Relaxed structures from a DFT study of a Si dangling bond (backed by three Si, a model of the Pb1 centre) near the interface of SiO2 on Si(001) (model 2)

They can include metastable forms and reference structures, such as a clean host or a free molecule. Learned potentials proposed many of the starting structures, and made any amorphous part.

A periodic cell (H5O84Si167, charge -1), relaxed in r2SCAN:
256
Lattice="12.1738 0 0 0 12.1738 0 0.0833 -0.0539 29.9199" pbc="T T T"
Si 9.147 6.955 0.259
Si 7.033 10.737 0.551
Si 4.109 5.238 0.686
O 7.887 7.937 0.658
Si 0.921 0.397 0.824
O 8.596 5.57 0.935
Si 11.326 7.769 0.867
H 3.525 1.227 1.119
Si 10.07 3.014 1.103
O 3.868 6.79 1.067
O 2.051 11.428 1.148
Si 4.909 1.752 1.233
Si 0.02 4.128 1.253
Si 10.914 11.604 1.281
Si 7.347 8.824 1.939
O 3.008 9.102 1.884
Si 6.141 0.04 2.221
Si 8.741 4.596 2.239
Si 1.117 2.335 2.298
Si 4.735 3.748 2.389
Si 11.99 6.145 2.424
Si 3.53 7.642 2.421
Si 11.016 9.54 2.381
Si 9.92 1.135 2.473
Si 2.501 10.553 2.455
Si 6.743 4.264 3.541
Si 5.59 7.989 3.5
Si 7.93 0.648 3.637
Si 9.072 9.179 3.599
Si 4.342 11.486 3.62
Si 2.942 2.994 3.683
Si 1.757 6.666 3.678
Si 10.286 5.452 3.827
Si 0.601 10.191 3.792
Si 11.636 1.801 3.878
Si 6.124 6.118 4.898
Si 3.668 1.153 4.979
Si 7.303 2.463 4.992
Si 2.373 4.839 5.037
Si 9.639 7.342 5.036
Si 4.935 9.699 5.015
Si 8.487 10.968 5.007
Si 0.035 12.078 5.107
Si 10.955 3.642 5.163
Si 1.214 8.42 5.154
Si 4.277 5.469 6.3
Si 1.876 0.542 6.408
Si 5.479 1.817 6.351
Si 9.104 3.014 6.433
Si 7.856 6.698 6.399
Si 11.497 7.875 6.428
Si 3.092 9.081 6.396
Si 6.699 10.351 6.403
Si 10.325 11.524 6.395
Si 0.607 4.256 6.481
Si 6.085 -0.003 7.741
Si 4.871 3.65 7.712
Si 3.67 7.26 7.742
Si 9.728 1.172 7.763
Si 1.24 2.382 7.764
Si 8.492 4.863 7.761
Si 12.136 6.077 7.814
Si 7.271 8.519 7.767
Si 10.931 9.715 7.777
Si 2.474 10.906 7.771
Si 7.911 0.566 9.114
Si 11.575 1.763 9.116
Si 3.057 3.022 9.111
Si 6.679 4.239 9.122
Si 1.825 6.7 9.12
Si 5.455 7.905 9.13
Si 9.101 9.107 9.123
Si 0.612 10.32 9.113
Si 4.28 11.56 9.121
Si 10.312 5.449 9.152
Si 3.658 1.191 10.494
Si 7.28 2.377 10.464
Si 10.936 3.586 10.462
Si 2.433 4.859 10.455
Si 6.09 6.087 10.476
Si 9.718 7.304 10.489
Si 1.216 8.522 10.506
Si 4.86 9.744 10.491
Si 8.517 10.929 10.494
Si 12.187 12.121 10.511
Si 9.109 2.948 11.814
Si 0.593 4.236 11.789
Si 4.265 5.468 11.817
Si 6.686 10.353 11.846
Si 1.85 0.554 11.877
Si 5.476 1.779 11.868
Si 7.902 6.717 11.852
Si 11.536 7.925 11.854
Si 3.034 9.173 11.868
Si 10.355 11.49 11.872
Si 1.239 2.428 13.143
Si 8.493 4.812 13.094
Si 12.115 6.057 13.132
Si 3.679 7.321 13.143
Si 9.704 1.123 13.212
Si 4.895 3.644 13.177
Si 7.342 8.585 13.223
Si 10.972 9.708 13.325
Si 6.026 12.114 13.266
Si 2.422 10.932 13.352
Si 1.793 6.723 14.382
Si 11.589 1.782 14.455
Si 3.073 3.025 14.503
Si 6.733 4.254 14.53
Si 10.263 5.414 14.469
Si 5.508 7.944 14.515
Si 7.863 0.505 14.602
Si 9.128 9.151 14.709
Si 0.59 10.334 14.77
Si 4.259 11.488 14.754
Si 2.533 4.967 15.696
Si 10.961 3.587 15.783
Si 6.345 6.188 15.819
Si 7.391 2.431 15.856
Si 9.394 7.098 15.876
Si 12.14 0.132 16.023
Si 3.658 1.27 15.967
Si 1.151 8.335 15.976
Si 4.851 9.555 16.121
Si 8.481 10.971 16.162
O 7.859 6.639 16.443
Si 0.6 4.469 16.957
Si 4.214 6.017 17.034
Si 11.479 7.275 17.134
Si 5.558 1.974 17.201
Si 9.341 2.593 17.193
Si 10.092 0.263 17.259
Si 3.202 8.208 17.296
Si 1.785 0.897 17.35
Si 6.741 9.941 17.549
O 12.115 5.84 17.61
O 5.306 3.315 18.09
H 2.152 11.94 18.24
O 6.022 0.834 18.256
Si 1.448 2.985 18.518
O 11.331 8.077 18.534
O 9.126 3.367 18.653
Si 4.258 4.387 18.704
O 2.991 8.515 18.904
O 2.88 3.59 19.042
Si 6.017 11.593 19.024
O 9.892 10.152 19.194
O 8.83 7.829 19.429
Si 7.276 8.375 19.354
Si 10.477 11.645 19.417
O 6.25 7.103 19.501
Si 10.237 8.63 19.562
O 4.523 11.363 19.623
O 0.468 2.912 19.81
O 12.049 11.668 19.868
O 4.865 4.921 20.105
Si 8.894 3.202 20.253
O 7.056 11.685 20.27
O 7.88 1.972 20.505
Si 2.934 8.32 20.513
H 7.056 9.187 20.573
O 9.636 0.062 20.674
Si 5.375 6.349 20.66
O 2.321 0.02 20.803
Si 8.106 0.463 21.039
O 10.303 2.87 20.967
O 8.24 4.495 20.983
O 4.068 7.256 21.001
O 1.437 7.903 20.959
O 10.966 8.64 20.994
Si 3.651 11.267 20.978
Si 11.886 2.733 21.218
O 3.244 9.73 21.222
Si 0.746 12.085 21.184
Si 12.192 7.89 21.742
O 0.156 1.288 21.787
O 11.718 6.35 21.816
O 6.307 5.988 21.942
O 4.552 11.727 22.227
O 0.116 3.829 22.316
Si 7.343 4.785 22.32
O 0.66 10.945 22.298
H 7.916 0.35 22.486
O 6.595 3.41 22.764
Si 12.012 5.27 22.971
O 0.105 8.611 23.2
O 8.255 5.231 23.586
Si 12.221 10.192 23.575
O 1.16 5.772 23.726
Si 4.599 0.005 23.775
O 4.97 1.571 23.759
O 10.715 10.753 23.785
O 10.816 5.295 24.038
Si 6.115 2.638 24.111
O 3.142 11.912 24.424
Si 9.421 4.792 24.635
O 5.711 11.382 24.616
O 9.539 3.175 24.729
O 7.33 1.843 24.845
O 8.208 10.646 24.762
O 0.97 10.484 24.877
O 3.246 5.232 25.023
O 5.628 6.347 24.981
O 6.339 8.87 24.968
Si 9.73 11.095 25.028
O 5.487 3.742 25.095
O 9.669 0.538 25.235
Si 1.662 5.424 25.212
Si 6.734 10.387 25.354
Si 8.836 1.914 25.456
Si 4.749 5.099 25.522
Si 2.39 10.973 25.501
O 0.98 4.005 25.649
Si 6.062 7.598 25.91
O 3.323 9.709 25.883
O 9.192 5.458 26.089
O 1.295 6.667 26.183
O 10.314 10.168 26.21
O 2.929 2.477 26.54
O 0.465 1.556 26.811
Si 1.39 2.913 26.786
O 7.387 7.248 26.761
O 4.857 7.909 26.941
O 2.151 11.753 26.891
O 8.776 2.237 27.032
O 6.681 10.546 26.981
O 4.729 5.158 27.136
H 3.631 2.621 27.184
Si 8.288 6.022 27.318
Si 3.734 9.003 27.296
O 12.019 8.508 27.485
Si 1.094 7.444 27.604
Si 11.121 9.871 27.575
Si 0.898 0.23 27.676
O 7.302 4.803 27.767
O 11.993 11.216 27.834
O 2.426 8.317 27.942
O 5.425 2.912 28.089
O 1.161 3.648 28.187
Si 5.772 4.503 28.171
O 5.523 0.297 28.271
O 4.427 10.066 28.316
Si 5.849 10.869 28.369
O 9.279 0.167 28.511
Si 8.88 1.735 28.553
O 9.166 6.567 28.553
O 0.958 6.246 28.692
O 9.972 9.804 28.733
Si 5.868 1.676 29.058
O 1.267 0.733 29.171
O 7.459 1.844 29.309
Si 1.316 4.775 29.319
O 9.886 2.664 29.406
O 5.495 5.114 29.63
Si 9.395 11.099 29.593
O 2.889 4.701 29.772

A periodic cell (H5O84Si167, net moment 1 μB), relaxed in r2SCAN:
256
Lattice="12.1738 0 0 0 12.1738 0 0.0833 -0.0539 29.9199" pbc="T T T"
Si 9.034 6.908 0.214
Si 7.024 10.739 0.545
O 7.826 7.914 0.643
Si 4.102 5.235 0.669
Si 0.943 0.407 0.819
O 8.542 5.533 0.918
H 3.525 1.216 1.122
Si 10.06 2.996 1.097
O 3.861 6.788 1.055
Si 11.124 7.678 1.091
O 2.046 11.412 1.138
Si 4.909 1.748 1.221
Si 0.023 4.077 1.238
Si 10.915 11.646 1.242
Si 7.319 8.824 1.931
O 2.996 9.091 1.878
Si 6.147 0.044 2.215
Si 8.719 4.568 2.232
Si 1.138 2.319 2.309
Si 4.733 3.745 2.372
Si 3.542 7.64 2.411
Si 11.034 9.628 2.393
Si 2.519 10.554 2.449
Si 9.924 1.135 2.486
Si 12.05 6.047 2.473
Si 6.733 4.251 3.541
Si 5.591 7.986 3.503
Si 7.932 0.643 3.636
Si 9.067 9.159 3.577
Si 4.355 11.484 3.615
Si 2.959 2.991 3.687
Si 1.796 6.664 3.701
Si 10.261 5.439 3.821
Si 0.639 10.201 3.809
Si 11.647 1.796 3.88
Si 6.13 6.111 4.896
Si 3.678 1.147 4.979
Si 7.307 2.456 4.995
Si 9.646 7.337 5.034
Si 4.94 9.698 5.013
Si 8.505 10.962 4.995
Si 2.39 4.826 5.052
Si 0.047 12.082 5.12
Si 10.966 3.637 5.161
Si 1.221 8.416 5.163
Si 4.291 5.465 6.309
Si 1.892 0.542 6.414
Si 5.487 1.81 6.354
Si 9.109 3.015 6.43
Si 7.861 6.692 6.398
Si 11.502 7.871 6.43
Si 3.103 9.079 6.4
Si 6.715 10.339 6.393
Si 10.335 11.518 6.396
Si 0.614 4.255 6.484
Si 6.103 -0.01 7.734
Si 4.882 3.644 7.716
Si 3.679 7.257 7.745
Si 9.739 1.171 7.76
Si 1.249 2.381 7.767
Si 8.502 4.861 7.762
Si 12.143 6.074 7.817
Si 7.281 8.515 7.766
Si 10.938 9.711 7.779
Si 2.484 10.903 7.774
Si 7.922 0.566 9.112
Si 11.584 1.76 9.116
Si 3.067 3.021 9.113
Si 6.689 4.236 9.124
Si 1.833 6.699 9.122
Si 5.466 7.903 9.131
Si 9.109 9.104 9.125
Si 0.622 10.316 9.114
Si 4.296 11.554 9.118
Si 10.319 5.446 9.154
Si 3.671 1.188 10.491
Si 7.291 2.375 10.464
Si 10.944 3.583 10.463
Si 2.442 4.858 10.456
Si 6.099 6.085 10.477
Si 9.726 7.302 10.491
Si 1.226 8.52 10.507
Si 4.872 9.741 10.493
Si 8.528 10.929 10.493
Si 12.196 12.118 10.51
Si 9.118 2.946 11.814
Si 0.601 4.234 11.788
Si 4.273 5.468 11.817
Si 6.697 10.354 11.846
Si 1.861 0.551 11.874
Si 5.487 1.778 11.867
Si 7.911 6.716 11.854
Si 11.545 7.924 11.855
Si 3.044 9.172 11.867
Si 10.364 11.489 11.872
Si 1.25 2.426 13.14
Si 8.501 4.811 13.094
Si 12.123 6.055 13.13
Si 3.687 7.321 13.142
Si 9.713 1.121 13.212
Si 4.904 3.643 13.176
Si 7.352 8.586 13.223
Si 10.98 9.707 13.325
Si 6.036 12.114 13.266
Si 2.431 10.931 13.351
Si 1.8 6.724 14.38
Si 11.599 1.782 14.453
Si 3.083 3.024 14.501
Si 6.741 4.254 14.53
Si 10.272 5.413 14.467
Si 5.517 7.946 14.513
Si 7.873 0.505 14.602
Si 9.136 9.152 14.709
Si 0.599 10.334 14.768
Si 4.268 11.489 14.752
Si 2.542 4.967 15.692
Si 10.97 3.587 15.781
Si 6.352 6.189 15.818
Si 7.402 2.433 15.856
Si 9.402 7.098 15.875
Si 12.149 0.131 16.021
Si 3.666 1.271 15.966
Si 1.156 8.335 15.974
Si 4.859 9.557 16.117
Si 8.489 10.972 16.163
O 7.867 6.639 16.439
Si 0.61 4.469 16.951
Si 4.22 6.02 17.032
Si 11.486 7.273 17.135
Si 5.567 1.977 17.2
Si 9.352 2.593 17.194
Si 10.102 0.265 17.256
Si 1.794 0.895 17.349
Si 3.209 8.212 17.29
Si 6.746 9.947 17.547
O 12.126 5.839 17.604
O 5.313 3.321 18.083
H 2.163 11.936 18.236
O 6.033 0.841 18.257
Si 1.454 2.984 18.514
O 11.333 8.068 18.538
O 9.139 3.36 18.657
Si 4.263 4.388 18.7
O 2.998 8.524 18.895
O 2.886 3.589 19.038
Si 6.026 11.599 19.024
O 9.905 10.158 19.181
O 8.83 7.839 19.429
Si 7.275 8.38 19.353
Si 10.49 11.649 19.414
O 6.25 7.108 19.493
Si 10.239 8.636 19.559
O 4.532 11.371 19.624
O 0.467 2.915 19.799
O 12.062 11.675 19.869
O 4.868 4.924 20.102
Si 8.904 3.205 20.257
O 7.069 11.688 20.267
O 7.895 1.974 20.518
Si 2.936 8.327 20.504
H 7.048 9.191 20.572
O 9.65 0.064 20.673
Si 5.372 6.355 20.652
O 2.33 0.029 20.81
O 1.437 7.913 20.946
Si 8.119 0.461 21.039
O 10.313 2.895 20.983
O 8.235 4.498 20.978
O 4.065 7.26 20.994
O 10.966 8.655 20.992
Si 3.657 11.271 20.976
Si 11.899 2.748 21.216
O 3.244 9.735 21.217
Si 0.754 12.098 21.186
Si 12.194 7.902 21.731
O 0.165 1.302 21.787
O 11.722 6.361 21.804
O 6.303 5.996 21.937
O 4.56 11.719 22.23
O 0.151 3.848 22.305
Si 7.332 4.788 22.308
O 0.66 10.963 22.306
H 7.929 0.339 22.487
O 6.578 3.416 22.756
Si 12.014 5.283 22.958
O 0.112 8.617 23.192
O 8.239 5.227 23.582
Si 12.221 10.195 23.57
Si 4.597 0.006 23.773
O 4.956 1.573 23.758
O 1.133 5.814 23.75
O 10.711 10.744 23.792
O 10.806 5.288 24.011
Si 6.099 2.644 24.101
O 3.14 11.908 24.423
Si 9.417 4.78 24.608
O 5.713 11.397 24.628
O 9.538 3.165 24.712
O 7.315 1.856 24.844
O 8.209 10.624 24.776
O 0.96 10.481 24.884
O 3.215 5.241 25.043
O 5.597 6.352 24.963
O 6.316 8.875 24.953
Si 9.727 11.091 25.029
O 5.459 3.744 25.086
O 9.652 0.533 25.233
Si 1.629 5.413 25.22
Si 6.727 10.385 25.35
Si 8.825 1.913 25.441
Si 4.726 5.102 25.511
Si 2.381 10.977 25.497
O 0.961 3.973 25.601
Si 6.043 7.599 25.887
O 3.31 9.713 25.894
O 9.196 5.443 26.072
O 10.321 10.181 26.227
O 1.246 6.6 26.264
O 2.89 2.471 26.613
O 7.377 7.237 26.725
O 0.432 1.575 26.844
Si 1.353 2.933 26.788
O 4.856 7.911 26.94
O 2.134 11.766 26.883
O 8.775 2.242 27.021
O 6.674 10.529 26.982
O 4.719 5.162 27.128
H 3.603 2.688 27.222
Si 8.27 6.008 27.272
Si 3.732 9.002 27.296
Si 1.084 7.445 27.641
O 12.016 8.52 27.561
Si 11.12 9.889 27.591
Si 0.896 0.246 27.682
O 7.293 4.796 27.751
O 2.429 8.304 27.946
O 11.993 11.229 27.873
O 5.411 2.911 28.08
O 1.091 3.764 28.135
Si 5.761 4.501 28.154
O 5.52 0.292 28.263
O 4.419 10.06 28.325
Si 5.839 10.864 28.36
O 9.255 0.157 28.494
Si 8.869 1.73 28.535
O 9.141 6.56 28.525
O 0.911 6.334 28.828
O 9.978 9.797 28.759
Si 5.859 1.674 29.042
O 1.288 0.756 29.173
O 7.45 1.849 29.296
Si 1.295 4.81 29.328
O 9.883 2.641 29.404
O 5.489 5.112 29.617
Si 9.375 11.103 29.585
O 2.875 4.711 29.752

A periodic cell (H5O84Si167, charge +1), relaxed in r2SCAN:
256
Lattice="12.1738 0 0 0 12.1738 0 0.0833 -0.0539 29.9199" pbc="T T T"
Si 8.959 6.877 0.191
Si 7.011 10.738 0.536
O 7.779 7.897 0.623
Si 4.088 5.238 0.653
Si 0.949 0.414 0.815
O 8.499 5.509 0.908
O 3.854 6.791 1.046
H 3.521 1.208 1.124
Si 10.044 2.98 1.089
O 2.04 11.412 1.141
Si 4.904 1.745 1.209
Si 0.005 4.054 1.229
Si 10.904 11.666 1.214
Si 10.996 7.627 1.286
Si 7.29 8.819 1.916
O 2.985 9.088 1.88
Si 6.146 0.045 2.205
Si 8.688 4.542 2.223
Si 1.142 2.317 2.313
Si 4.722 3.744 2.355
Si 3.546 7.64 2.402
Si 11.079 9.672 2.39
Si 2.531 10.559 2.447
Si 9.922 1.131 2.493
Si 12.097 6.011 2.492
Si 6.715 4.237 3.54
Si 5.588 7.979 3.505
Si 9.064 9.11 3.549
Si 7.93 0.636 3.629
Si 4.366 11.484 3.613
Si 2.965 2.989 3.686
Si 1.823 6.664 3.726
Si 10.225 5.434 3.808
Si 0.667 10.21 3.831
Si 11.652 1.789 3.879
Si 6.133 6.103 4.894
Si 3.686 1.144 4.976
Si 7.308 2.449 4.993
Si 9.652 7.329 5.041
Si 4.945 9.695 5.01
Si 8.532 10.956 4.973
Si 2.403 4.816 5.062
Si 0.057 12.087 5.133
Si 10.986 3.637 5.151
Si 1.231 8.416 5.175
Si 4.302 5.461 6.316
Si 1.907 0.543 6.418
Si 5.493 1.805 6.354
Si 9.113 3.023 6.417
Si 7.86 6.683 6.402
Si 11.511 7.87 6.436
Si 3.116 9.078 6.407
Si 6.734 10.323 6.376
Si 10.345 11.512 6.395
Si 0.623 4.257 6.488
Si 9.75 1.175 7.749
Si 4.892 3.638 7.719
Si 3.688 7.254 7.749
Si 6.121 12.157 7.723
Si 1.257 2.379 7.768
Si 8.51 4.857 7.764
Si 12.149 6.072 7.822
Si 7.292 8.512 7.765
Si 10.945 9.709 7.783
Si 2.495 10.901 7.777
Si 7.934 0.568 9.104
Si 11.592 1.758 9.113
Si 3.075 3.02 9.114
Si 6.697 4.232 9.126
Si 1.841 6.698 9.124
Si 5.474 7.901 9.132
Si 9.117 9.102 9.127
Si 0.631 10.314 9.115
Si 4.313 11.548 9.113
Si 10.326 5.444 9.158
Si 3.684 1.185 10.486
Si 7.301 2.372 10.464
Si 10.952 3.579 10.462
Si 2.45 4.856 10.457
Si 6.11 6.084 10.476
Si 9.734 7.3 10.494
Si 1.234 8.518 10.509
Si 4.883 9.74 10.493
Si 8.539 10.931 10.49
Si 0.03 12.116 10.51
Si 9.127 2.944 11.815
Si 0.609 4.232 11.787
Si 4.282 5.468 11.816
Si 6.708 10.356 11.844
Si 1.872 0.55 11.87
Si 5.496 1.777 11.865
Si 7.919 6.716 11.855
Si 11.553 7.924 11.856
Si 3.053 9.172 11.867
Si 10.373 11.488 11.872
Si 1.26 2.424 13.138
Si 8.51 4.81 13.093
Si 12.13 6.053 13.129
Si 3.697 7.321 13.141
Si 9.723 1.121 13.213
Si 4.913 3.643 13.175
Si 7.362 8.588 13.222
Si 10.988 9.707 13.326
Si 2.44 10.932 13.349
Si 6.045 12.115 13.266
Si 1.808 6.724 14.377
Si 11.609 1.781 14.453
Si 3.092 3.024 14.5
Si 6.75 4.254 14.528
Si 10.28 5.412 14.466
Si 5.526 7.949 14.511
Si 7.882 0.506 14.602
Si 9.144 9.154 14.71
Si 0.607 10.335 14.766
Si 4.275 11.491 14.751
Si 2.551 4.969 15.689
Si 10.979 3.587 15.78
Si 6.36 6.19 15.815
Si 7.411 2.434 15.854
Si 9.41 7.098 15.873
Si 12.158 0.131 16.021
Si 3.674 1.271 15.966
Si 1.164 8.336 15.969
Si 4.867 9.56 16.115
Si 8.496 10.974 16.164
O 7.875 6.639 16.433
Si 0.619 4.471 16.95
Si 4.228 6.022 17.029
Si 11.494 7.276 17.133
Si 5.576 1.979 17.199
Si 9.36 2.594 17.195
Si 10.11 0.266 17.255
Si 3.216 8.214 17.285
Si 1.801 0.895 17.35
Si 6.751 9.95 17.547
O 12.134 5.842 17.599
O 5.323 3.326 18.076
H 2.171 11.935 18.234
O 6.045 0.844 18.254
Si 1.462 2.986 18.515
O 11.34 8.077 18.53
O 9.147 3.359 18.657
Si 4.271 4.389 18.697
O 3.002 8.529 18.887
O 2.896 3.588 19.031
Si 6.032 11.604 19.025
O 9.908 10.162 19.178
O 8.836 7.839 19.417
Si 7.282 8.381 19.35
Si 10.498 11.651 19.415
O 6.253 7.112 19.488
Si 10.243 8.639 19.552
O 4.538 11.382 19.625
O 0.475 2.923 19.8
O 12.069 11.678 19.867
O 4.874 4.927 20.097
Si 8.911 3.209 20.259
O 7.077 11.691 20.266
O 7.904 1.977 20.524
Si 2.939 8.332 20.496
Si 5.374 6.361 20.646
H 7.06 9.192 20.57
O 9.66 0.069 20.673
O 2.335 0.036 20.811
O 1.44 7.918 20.937
Si 8.128 0.463 21.04
O 10.322 2.911 20.987
O 8.233 4.5 20.977
O 4.067 7.265 20.986
O 10.967 8.656 20.986
Si 3.66 11.275 20.973
Si 11.908 2.757 21.218
O 3.245 9.74 21.209
Si 0.758 12.105 21.185
Si 12.198 7.905 21.721
O 0.169 1.309 21.786
O 11.731 6.362 21.796
O 6.301 6.003 21.934
O 4.561 11.714 22.234
O 0.166 3.854 22.31
Si 7.323 4.788 22.3
O 0.66 10.972 22.309
H 7.938 0.337 22.488
O 6.561 3.419 22.747
Si 12.015 5.288 22.954
O 0.114 8.619 23.184
O 8.222 5.218 23.585
Si 12.217 10.195 23.563
Si 4.591 0.006 23.773
O 4.944 1.574 23.761
O 1.115 5.831 23.772
O 10.705 10.737 23.791
O 10.795 5.29 23.995
Si 6.088 2.647 24.092
O 3.134 11.905 24.427
Si 9.412 4.777 24.594
O 5.707 11.403 24.637
O 9.54 3.164 24.712
O 7.307 1.864 24.836
O 8.205 10.619 24.779
O 0.948 10.478 24.886
O 5.586 6.355 24.958
O 6.305 8.876 24.951
Si 9.721 11.09 25.024
O 5.446 3.745 25.083
O 3.2 5.243 25.057
O 9.644 0.531 25.23
Si 1.614 5.411 25.232
Si 6.72 10.386 25.346
Si 8.818 1.913 25.43
Si 4.717 5.105 25.503
Si 2.367 10.978 25.495
O 0.952 3.965 25.599
Si 6.032 7.601 25.882
O 3.291 9.712 25.904
O 9.197 5.442 26.063
O 10.316 10.191 26.234
O 1.23 6.572 26.31
O 2.85 2.453 26.697
O 7.368 7.237 26.722
Si 1.318 2.946 26.808
O 0.4 1.588 26.866
O 4.849 7.911 26.941
O 2.112 11.771 26.879
O 8.763 2.238 27.014
O 6.669 10.521 26.982
O 4.719 5.164 27.123
H 3.581 2.756 27.245
Si 8.264 6.005 27.25
Si 3.722 8.998 27.298
O 12.008 8.529 27.589
Si 11.113 9.899 27.593
Si 0.883 0.254 27.683
Si 1.072 7.451 27.661
O 7.297 4.8 27.758
O 11.98 11.238 27.898
O 2.426 8.295 27.961
O 5.412 2.914 28.074
O 1.026 3.818 28.13
Si 5.76 4.503 28.146
O 5.513 0.288 28.258
O 4.409 10.057 28.331
Si 5.827 10.86 28.348
O 9.239 0.146 28.487
Si 8.857 1.722 28.522
O 9.142 6.558 28.514
O 9.973 9.785 28.769
O 0.862 6.38 28.892
Si 5.853 1.673 29.03
O 1.287 0.764 29.175
O 7.444 1.843 29.296
Si 1.267 4.839 29.334
O 9.877 2.623 29.399
O 5.478 5.111 29.609
Si 9.355 11.094 29.575
O 2.849 4.729 29.741
